Relaxed structures from a DFT study of the etch step (*N)2(*NH)Si(OCH3) + HF(g) + H2O(g) → (*N)2SiF(OCH3)···*NH2 + H2O(g) (HF adding across the Si-N back bond (to *NH), with H2O as the proton's relay) on β-Si3N4(0001) with 6.0 NH2 and 6.0 NH per nm²

They can include metastable forms, forms that only their symmetry keeps from distorting, and reference structures, such as a clean host or a free molecule. Many lattices were held, and may come from another functional. Learned potentials proposed many of the starting structures, and made any amorphous part.

A slab (1 C, 1 F, 47 H, 68 N, 1 O and 45 Si atoms), relaxed in r2SCAN+rVV10 with the first 60 atoms held:
163
Lattice="13.1581 0 0 -6.5791 11.3953 0 0 0 25" pbc="T T F"
H 10.907 0.976 6
H 6.859 1.361 6
H 1.971 1.461 6
H 4.328 4.775 6
H 0.28 5.159 6
H 8.55 5.26 6
H -2.251 8.573 6
H 6.859 8.958 6
H 1.971 9.058 6
H 4.546 1.866 6.36
H -0.657 2.727 6.36
H 9.269 3.005 6.359
H -2.033 5.664 6.36
H 5.922 6.525 6.36
H 2.689 6.803 6.359
H 4.546 9.463 6.36
H -0.657 10.323 6.36
H -3.89 10.602 6.359
N 8.772 0 7.197
Si 10.487 0.212 7.197
Si 7.731 1.379 7.197
Si 1.52 2.207 7.197
N -0.203 2.392 7.197
N 4.609 2.426 7.197
N 8.752 2.779 7.197
N 2.193 3.798 7.197
Si 3.908 4.011 7.197
Si 1.152 5.177 7.197
Si 8.099 6.006 7.197
N -1.97 6.225 7.197
N 6.376 6.191 7.197
N 2.173 6.577 7.197
N -4.386 7.597 7.197
Si -2.672 7.809 7.197
Si 7.731 8.975 7.197
Si 1.52 9.804 7.197
N -0.203 9.989 7.197
N 4.609 10.023 7.197
N -4.406 10.375 7.197
N 4.386 0 8.649
N 10.985 1.02 8.649
N 1.97 1.372 8.649
N 6.783 1.406 8.649
Si 5.059 1.591 8.649
Si -1.152 2.42 8.649
Si 9.251 3.586 8.649
N -2.193 3.799 8.649
N 4.406 4.818 8.649
N 0.203 5.205 8.649
N 8.549 5.171 8.649
Si -1.52 5.389 8.649
Si 5.427 6.218 8.649
Si 2.672 7.384 8.649
N 4.386 7.597 8.649
N -2.173 8.617 8.649
N 1.97 8.969 8.649
N 6.782 9.003 8.649
Si 5.059 9.188 8.649
Si -1.152 10.017 8.649
Si -3.908 11.183 8.649
Si 10.491 0.189 10.092
Si 7.741 1.375 10.093
N -0.214 2.393 10.087
N 4.625 2.42 10.088
N 8.767 2.778 10.092
N 2.195 3.787 10.121
Si 3.909 3.999 10.095
Si 1.166 5.172 10.095
Si 8.085 6.014 10.098
N -1.956 6.216 10.094
N 6.363 6.193 10.091
N 2.172 6.587 10.092
N -4.384 7.602 10.13
Si -2.664 7.802 10.103
Si 7.742 8.999 10.103
Si 1.496 9.797 10.101
N -0.225 9.99 10.098
N 4.621 10.008 10.097
N -4.407 10.409 10.107
N 2.197 11.384 10.122
Si 1.521 2.188 10.155
N 6.807 1.387 11.54
Si 5.09 1.602 11.547
Si -1.196 2.41 11.487
Si 9.242 3.601 11.54
N 4.387 4.831 11.529
N 8.533 5.17 11.548
Si -1.492 5.391 11.548
Si 5.409 6.21 11.544
N 6.783 8.98 11.548
N 10.988 0.993 11.557
N 1.911 1.395 11.648
N -2.196 3.804 11.63
N 0.222 5.172 11.551
Si 2.656 7.39 11.555
N 4.374 7.596 11.649
N -2.17 8.599 11.557
N 1.941 8.964 11.555
Si 5.073 9.172 11.553
Si -1.185 10.02 11.557
Si -3.939 11.229 11.596
N 4.376 0.021 11.652
N 4.704 2.533 12.919
N 8.756 2.708 12.914
N 6.411 6.19 12.929
N -2.008 6.252 12.927
N 2.155 6.523 12.942
N -0.178 10.007 12.942
N 4.56 10.033 12.946
N -4.429 10.253 12.907
Si 10.446 0.191 13.003
Si 7.715 1.354 13.01
N -0.216 2.404 12.953
Si 3.916 4.041 12.995
Si 1.171 5.133 13.01
Si 8.101 5.984 13.011
Si -2.688 7.823 13.018
Si 7.713 8.911 13.009
Si 1.512 9.791 13.013
N 2.218 3.777 13.158
N 8.772 7.556 13.189
N 2.173 11.382 13.151
Si 1.612 2.161 13.318
H -0.41 3.286 13.466
H -0.722 1.741 13.596
H 4.242 1.886 13.567
H -2.364 5.612 13.634
H 2.921 6.469 13.618
H 6.074 6.86 13.623
H 4.101 9.392 13.597
H -0.52 10.674 13.633
H -3.772 10.332 13.675
H 9.197 3.057 13.755
O 2.767 1.145 14.022
N 11.107 0.958 14.418
N 6.761 1.306 14.444
N 0.127 4.999 14.374
N 4.296 4.963 14.413
N 8.603 5.124 14.445
N -2.243 8.695 14.439
N 6.707 8.817 14.416
N 2.095 8.978 14.421
H 6.022 9.55 14.533
H 6.079 2.034 14.603
H 5.267 5.158 14.612
H -0.497 5.754 14.609
H 1.798 8.024 14.572
H -1.26 8.881 14.585
H 8.009 4.345 14.705
H 10.601 1.686 14.902
F 0.96 2.307 14.926
H 11.566 0.356 15.087
H 0.496 4.5 15.172
H 3.796 4.659 15.239
H 8.684 5.75 15.238
H 7.231 1.009 15.287
H -2.698 8.388 15.289
H 7.215 8.647 15.275
H 2.06 9.523 15.273
H 3.775 0.102 15.438
C 2.876 0.726 15.365
H 2.008 0.131 15.671
H 2.964 1.573 16.054
